Relaxed structures: P63/mmc C(0001) on I4/mmm Ba2HfS4(001)

14 cells of C(0001) on 3 of Ba2HfS4(001), with [11-20] along [010]; the film is strained by +3.9% and −4.4% in the plane and −0.1% along its normal. The learned potential PET-MAD placed the film on the substrate, for up to three pairs of terminations. DFT then relaxed up to 6 Å on each side of the interface, with the rest of the substrate held and the rest of the film rigid, and the same atoms of each slab alone.

The strained slab of P63/mmc C(0001) alone (C112), relaxed in r2SCAN+rVV10:
112
Lattice="4.9221 0 0 0 14.7663 0 0 0 24" pbc="T T F"
C 1.559 0.532 7.013
C 4.021 0.532 7.012
C 0.287 1.236 7.013
C 2.748 1.235 7.014
C 0.153 2.642 7.013
C 2.611 2.64 7.014
C 1.341 3.348 7.013
C 3.8 3.343 7.013
C 3.671 4.749 7.014
C 1.207 4.754 7.013
C 2.398 5.452 7.013
C 4.856 5.456 7.013
C 2.262 6.857 7.014
C 4.723 6.862 7.014
C 0.99 7.563 7.012
C 3.448 7.563 7.012
C 0.855 8.968 7.014
C 3.317 8.969 7.014
C 2.043 9.672 7.013
C 4.505 9.674 7.013
C 1.909 11.078 7.013
C 4.371 11.08 7.014
C 0.637 11.784 7.013
C 3.097 11.783 7.013
C 0.504 13.189 7.014
C 2.965 13.189 7.013
C 1.692 13.893 7.014
C 4.154 13.893 7.013
C 1.485 0.56 10.395
C 3.944 0.559 10.395
C 1.35 1.965 10.396
C 3.812 1.965 10.396
C 0.077 2.67 10.396
C 2.538 2.668 10.395
C 2.406 4.073 10.396
C 4.868 4.076 10.395
C 1.134 4.78 10.395
C 3.594 4.778 10.395
C 1.001 6.186 10.396
C 3.466 6.184 10.397
C 2.192 6.887 10.395
C 4.652 6.894 10.396
C 2.055 8.292 10.396
C 4.519 8.3 10.396
C 0.786 9.001 10.395
C 3.242 8.997 10.396
C 0.65 10.406 10.396
C 3.113 10.404 10.396
C 1.84 11.107 10.395
C 4.3 11.109 10.394
C 1.702 12.512 10.395
C 4.165 12.515 10.397
C 0.431 13.218 10.396
C 2.891 13.216 10.394
C 0.296 14.623 10.395
C 2.757 14.621 10.397
C 1.588 0.55 13.752
C 4.049 0.55 13.752
C 0.314 1.254 13.752
C 2.775 1.254 13.752
C 0.182 2.659 13.752
C 2.643 2.659 13.752
C 1.369 3.363 13.752
C 3.83 3.363 13.752
C 1.237 4.769 13.752
C 3.698 4.769 13.752
C 2.423 5.473 13.752
C 4.884 5.473 13.752
C 2.291 6.878 13.752
C 4.753 6.878 13.752
C 1.017 7.582 13.752
C 3.478 7.582 13.752
C 0.885 8.988 13.752
C 3.346 8.988 13.752
C 2.072 9.692 13.752
C 4.533 9.692 13.752
C 1.94 11.097 13.752
C 4.401 11.097 13.752
C 0.665 11.801 13.752
C 3.126 11.801 13.752
C 0.533 13.207 13.752
C 2.995 13.207 13.752
C 1.72 13.911 13.752
C 4.181 13.911 13.752
C 1.429 0.492 17.326
C 3.89 0.492 17.326
C 1.297 1.898 17.327
C 3.758 1.898 17.327
C 0.023 2.602 17.326
C 2.484 2.602 17.326
C 2.352 4.007 17.327
C 4.813 4.007 17.327
C 1.077 4.711 17.326
C 3.538 4.711 17.326
C 0.945 6.117 17.327
C 3.406 6.117 17.327
C 2.132 6.821 17.326
C 4.593 6.821 17.326
C 2 8.226 17.327
C 4.461 8.226 17.327
C 0.726 8.93 17.326
C 3.187 8.93 17.326
C 0.594 10.336 17.327
C 3.055 10.336 17.327
C 1.781 11.04 17.326
C 4.242 11.04 17.326
C 1.648 12.445 17.327
C 4.11 12.445 17.327
C 0.374 13.149 17.326
C 2.835 13.149 17.326
C 0.242 14.555 17.327
C 2.703 14.555 17.327
